Relaxed structures from a DFT study of C on O's site next to W on In's site in In2O3 (Ia-3)

They can include metastable forms, forms that only their symmetry keeps from distorting, and reference structures, such as a clean host or a free molecule. Many lattices were held, and may come from another functional. Learned potentials proposed many of the starting structures, and made any amorphous part.

A supercell with the defect (1 C, 31 In, 47 O and 1 W atoms, charge +1), relaxed in r2SCAN:
80
Lattice="0 10.157 0 0 0 -10.157 -10.157 0 0" pbc="T T T"
In -7.626 7.951 -10.153
In -2.557 7.286 -10.146
O -6.51 1.336 -9.192
O -3.65 3.734 -9.199
O -8.738 6.397 -9.161
O -1.44 8.799 -9.155
O -0.968 1.41 -8.83
O -9.187 3.64 -8.821
O -1.342 6.044 -8.797
O -4.109 6.499 -8.817
O -6.055 8.725 -8.83
O -3.741 0.967 -8.737
O -6.417 4.107 -8.731
O -8.829 9.181 -8.665
In -5.082 2.532 -7.97
In 0 7.613 -7.948
In -7.266 0.006 -7.62
In -7.964 5.058 -7.614
In -2.892 5.067 -7.639
In -2.211 10.154 -7.623
In -0.006 2.538 -7.287
In -5.082 7.617 -7.289
O -8.805 0.999 -6.516
O -1.355 4.102 -6.53
O -6.433 6.05 -6.508
O -3.735 9.17 -6.501
O -6.041 1.43 -6.414
O -4.12 3.642 -6.423
O -9.197 6.491 -6.381
O -0.99 8.721 -6.375
O -3.676 6.391 -6.059
O -1.426 1.32 -6.04
O -8.754 3.76 -6.016
O -6.486 8.832 -6.042
In -10.131 0 -5.137
In -5.057 0.005 -5.084
In -7.62 2.203 -5.082
In -2.553 2.873 -5.094
In -5.104 5.062 -5.092
In -0.045 5.091 -5.095
In -7.607 7.295 -5.123
In -2.549 7.903 -5.1
O -8.816 8.75 -4.192
O -3.627 1.316 -4.096
O -6.546 3.764 -4.092
O -1.426 6.411 -4.12
O -9.205 1.381 -3.751
O -0.962 3.648 -3.76
O -6.426 0.965 -3.667
O -3.764 4.094 -3.667
O -6.097 6.519 -3.745
O -4.029 8.724 -3.735
O -8.941 6.256 -3.452
O -1.194 8.996 -3.461
In -5.094 2.532 -2.877
W -10.093 7.694 -2.779
In -2.214 5.057 -2.581
In -7.266 5.114 -2.504
In -7.968 10.154 -2.549
In -2.882 10.156 -2.508
In -10.154 2.54 -2.208
In -5.069 7.623 -2.199
O -0.921 6.558 -1.52
O -6.405 9.199 -1.457
O -1.356 0.996 -1.445
O -8.816 4.133 -1.448
O -3.693 6.058 -1.426
C -9.282 8.581 -1.404
O -4.119 1.43 -1.338
O -6.046 3.659 -1.339
O -8.738 1.359 -0.98
O -1.416 3.777 -0.983
O -6.459 6.424 -0.953
O -3.652 8.821 -0.962
In -5.09 0.006 -0.004
In -2.536 2.204 -0.008
In -7.612 2.881 -0.004
In -10.138 5.071 -0.005
In -5.066 5.071 0
In -10.156 10.14 -0.001

A supercell with the defect (1 C, 31 In, 47 O and 1 W atoms, charge +1), relaxed in HSE06:
80
Lattice="0 10.157 0 0 0 -10.157 -10.157 0 0" pbc="T T T"
In -5.064 5.07 -10.155
In -7.625 7.946 -10.153
In -2.56 7.29 -10.146
O -6.509 1.334 -9.185
O -3.649 3.734 -9.192
O -8.738 6.393 -9.156
O -1.443 8.8 -9.152
O -0.975 1.408 -8.831
O -9.178 3.638 -8.821
O -1.341 6.05 -8.806
O -4.104 6.497 -8.816
O -6.063 8.724 -8.832
O -3.743 0.973 -8.737
O -6.415 4.099 -8.729
O -8.833 9.175 -8.663
In -5.081 2.531 -7.965
In 0 7.613 -7.948
In -7.269 0.005 -7.62
In -7.961 5.057 -7.612
In -2.891 5.066 -7.64
In -2.215 10.152 -7.623
In -0.006 2.536 -7.291
In -5.084 7.617 -7.29
O -8.806 1.005 -6.516
O -1.356 4.094 -6.538
O -6.434 6.055 -6.505
O -3.738 9.166 -6.499
O -6.048 1.429 -6.412
O -4.114 3.64 -6.42
O -9.192 6.489 -6.378
O -0.998 8.719 -6.371
O -3.681 6.39 -6.066
O -1.424 1.318 -6.045
O -8.76 3.761 -6.021
O -6.484 8.833 -6.048
In -10.126 0 -5.143
In -5.055 0.008 -5.085
In -7.62 2.208 -5.081
In -2.552 2.869 -5.093
In -5.105 5.06 -5.091
In -0.056 5.091 -5.105
In -7.605 7.3 -5.121
In -2.553 7.897 -5.099
O -8.817 8.755 -4.194
O -3.625 1.314 -4.09
O -6.548 3.767 -4.084
O -1.433 6.401 -4.126
O -9.198 1.378 -3.752
O -0.968 3.648 -3.763
O -6.422 0.974 -3.669
O -3.765 4.089 -3.667
O -6.102 6.518 -3.744
O -4.025 8.726 -3.736
O -1.189 8.985 -3.451
O -8.939 6.272 -3.444
In -5.093 2.534 -2.874
W -10.086 7.7 -2.771
In -7.965 0.002 -2.55
In -2.213 5.061 -2.583
In -7.267 5.116 -2.499
In -2.883 10.156 -2.504
In -10.154 2.539 -2.211
In -5.068 7.624 -2.201
O -0.92 6.568 -1.528
O -6.406 9.196 -1.461
O -1.357 1.002 -1.445
O -8.816 4.128 -1.448
O -3.69 6.065 -1.423
C -9.278 8.577 -1.402
O -4.115 1.431 -1.335
O -6.05 3.66 -1.335
O -8.739 1.357 -0.986
O -1.412 3.781 -0.989
O -6.451 6.423 -0.957
O -3.657 8.822 -0.966
In -5.092 0.007 -0.004
In -2.536 2.207 -0.008
In -7.611 2.877 -0.003
In -10.135 5.067 -0.004
In -0.001 10.14 -0.001

A supercell with the defect (1 C, 31 In, 47 O and 1 W atoms, charge +1), relaxed in PBEsol:
80
Lattice="0 10.157 0 0 0 -10.157 -10.157 0 0" pbc="T T T"
In -5.066 5.07 -10.155
In -2.557 7.286 -10.145
O -6.509 1.336 -9.19
O -3.65 3.732 -9.196
O -8.739 6.396 -9.159
O -1.441 8.797 -9.154
O -0.969 1.402 -8.833
O -9.184 3.64 -8.82
O -1.343 6.045 -8.799
O -4.106 6.496 -8.814
O -6.061 8.725 -8.833
O -3.741 0.969 -8.74
O -6.417 4.103 -8.732
O -8.831 9.176 -8.659
In -5.082 2.53 -7.97
In 0 7.612 -7.949
In -7.266 0.004 -7.62
In -7.965 5.055 -7.613
In -2.893 5.065 -7.638
In -2.211 10.152 -7.625
In -0.007 2.535 -7.289
In -5.082 7.618 -7.29
O -8.804 1.003 -6.517
O -1.356 4.099 -6.529
O -6.432 6.051 -6.507
O -3.735 9.169 -6.498
O -6.044 1.428 -6.414
O -4.118 3.643 -6.423
O -9.194 6.486 -6.38
O -0.995 8.72 -6.375
O -3.676 6.39 -6.058
O -1.425 1.321 -6.044
O -8.758 3.758 -6.016
O -6.48 8.831 -6.047
In -10.128 0 -5.143
In -5.057 0.007 -5.083
In -7.621 2.201 -5.08
In -2.553 2.873 -5.094
In -5.106 5.059 -5.091
In -0.047 5.09 -5.098
In -7.604 7.296 -5.126
In -2.551 7.905 -5.1
O -8.818 8.747 -4.198
O -3.629 1.318 -4.092
O -6.547 3.763 -4.086
O -1.412 6.426 -4.103
O -9.206 1.377 -3.752
O -0.964 3.655 -3.759
O -6.429 0.965 -3.669
O -3.763 4.092 -3.669
O -6.101 6.518 -3.745
O -4.025 8.727 -3.734
O -1.188 8.997 -3.46
O -8.943 6.262 -3.447
In -5.096 2.531 -2.877
W -10.096 7.691 -2.787
In -2.212 5.058 -2.577
In -2.883 0 -2.506
In -7.264 5.117 -2.5
In -7.977 10.147 -2.55
In -10.152 2.54 -2.208
In -5.069 7.625 -2.199
O -0.916 6.565 -1.518
O -6.406 9.197 -1.46
O -1.356 1 -1.446
O -8.816 4.135 -1.448
O -3.691 6.061 -1.423
C -9.279 8.589 -1.398
O -4.118 1.429 -1.338
O -6.047 3.662 -1.339
O -8.74 1.363 -0.984
O -1.412 3.778 -0.985
O -6.454 6.427 -0.953
O -3.655 8.82 -0.964
In -5.092 0.006 -0.005
In -2.534 2.202 -0.008
In -7.611 2.881 -0.005
In -10.136 5.071 -0.004
In -7.633 7.954 -0.002
In -10.155 10.132 -0.007

A supercell with the defect (1 C, 31 In, 47 O and 1 W atoms, charge +1), relaxed in RPBE:
80
Lattice="0 10.157 0 0 0 -10.157 -10.157 0 0" pbc="T T T"
In -2.554 7.283 -10.149
O -6.52 1.33 -9.195
O -3.639 3.737 -9.2
O -8.727 6.391 -9.165
O -1.447 8.802 -9.163
O -0.962 1.414 -8.837
O -9.189 3.629 -8.827
O -1.337 6.041 -8.786
O -4.109 6.507 -8.821
O -6.055 8.716 -8.837
O -3.746 0.964 -8.731
O -6.411 4.108 -8.722
O -8.836 9.182 -8.65
In -5.081 2.53 -7.973
In -0.002 7.609 -7.95
In -7.265 0.006 -7.619
In -7.967 5.053 -7.613
In -2.892 5.067 -7.637
In -2.209 10.152 -7.627
In -0.009 2.538 -7.286
In -5.082 7.618 -7.289
O -8.812 0.998 -6.525
O -1.347 4.108 -6.535
O -6.426 6.047 -6.52
O -3.74 9.173 -6.51
O -6.039 1.439 -6.407
O -4.122 3.633 -6.419
O -9.198 6.497 -6.376
O -0.99 8.709 -6.372
O -3.666 6.384 -6.053
O -1.439 1.316 -6.04
O -8.747 3.764 -6.009
O -6.492 8.838 -6.04
In -10.137 0 -5.138
In -5.055 0.007 -5.083
In -7.623 2.198 -5.08
In -2.553 2.877 -5.094
In -5.108 5.058 -5.092
In -0.04 5.093 -5.088
In -7.603 7.293 -5.126
In -2.551 7.906 -5.1
O -8.807 8.753 -4.194
O -3.616 1.313 -4.097
O -6.561 3.769 -4.091
O -1.422 6.422 -4.103
O -9.212 1.387 -3.757
O -0.96 3.643 -3.763
O -6.093 6.528 -3.752
O -6.424 0.958 -3.659
O -3.772 4.096 -3.659
O -4.032 8.717 -3.74
O -1.187 9.013 -3.454
O -8.944 6.25 -3.441
In -5.098 2.529 -2.88
W -10.094 7.695 -2.78
In -2.215 5.055 -2.579
In -7.979 10.141 -2.554
In -2.881 0.001 -2.509
In -7.263 5.116 -2.504
In -10.151 2.539 -2.206
In -5.068 7.624 -2.199
O -1.347 0.994 -1.453
O -8.823 4.135 -1.461
O -0.922 6.571 -1.505
O -6.401 9.201 -1.471
O -3.7 6.056 -1.434
C -9.277 8.579 -1.392
O -4.119 1.441 -1.333
O -6.044 3.652 -1.335
O -8.726 1.351 -0.982
O -1.425 3.783 -0.98
O -3.643 8.826 -0.961
O -6.466 6.422 -0.949
In -5.092 0.006 -0.007
In -2.532 2.201 -0.008
In -7.611 2.882 -0.006
In -10.137 5.072 -0.006
In -5.065 5.07 0.001
In -7.632 7.958 0
In -10.149 10.132 -0.007
